Relaxed crystal structures

CsScSeS (R3m), relaxed in r2SCAN+rVV10:
{"group": "R3m", "cell": {"a": 3.931, "c": 24.259}, "sites": [["Cs", "3a", 0, 0, 0], ["Sc", "3a", 0, 0, 0.5054], ["Se", "3a", 0, 0, 0.7765], ["S", "3a", 0, 0, 0.2274]]}

SrCaSeS (R3m), relaxed in r2SCAN+rVV10:
{"group": "R3m", "cell": {"a": 4.212, "c": 20.676}, "sites": [["Sr", "3a", 0, 0, 0], ["Ca", "3a", 0, 0, 0.5056], ["Se", "3a", 0, 0, 0.7575], ["S", "3a", 0, 0, 0.2487]]}

SrCaTeSe (R3m), relaxed in r2SCAN+rVV10:
{"group": "R3m", "cell": {"a": 4.442, "c": 21.861}, "sites": [["Sr", "3a", 0, 0, 0], ["Ca", "3a", 0, 0, 0.5105], ["Te", "3a", 0, 0, 0.76], ["Se", "3a", 0, 0, 0.2514]]}

RbYTeSe (R3m), relaxed in r2SCAN:
{"group": "R3m", "cell": {"a": 4.364, "c": 24.736}, "sites": [["Rb", "3a", 0, 0, 0], ["Y", "3a", 0, 0, 0.5099], ["Te", "3a", 0, 0, 0.7711], ["Se", "3a", 0, 0, 0.2365]]}

CaMgSeS (R3m), relaxed in r2SCAN+rVV10:
{"group": "R3m", "cell": {"a": 3.93, "c": 19.262}, "sites": [["Ca", "3a", 0, 0, 0], ["Mg", "3a", 0, 0, 0.5061], ["Se", "3a", 0, 0, 0.7605], ["S", "3a", 0, 0, 0.247]]}

BaSrTeSe (R3m), relaxed in r2SCAN+rVV10:
{"group": "R3m", "cell": {"a": 4.682, "c": 23.055}, "sites": [["Sr", "3a", 0, 0, 0], ["Ba", "3a", 0, 0, 0.51], ["Te", "3a", 0, 0, 0.7502], ["Se", "3a", 0, 0, 0.2589]]}
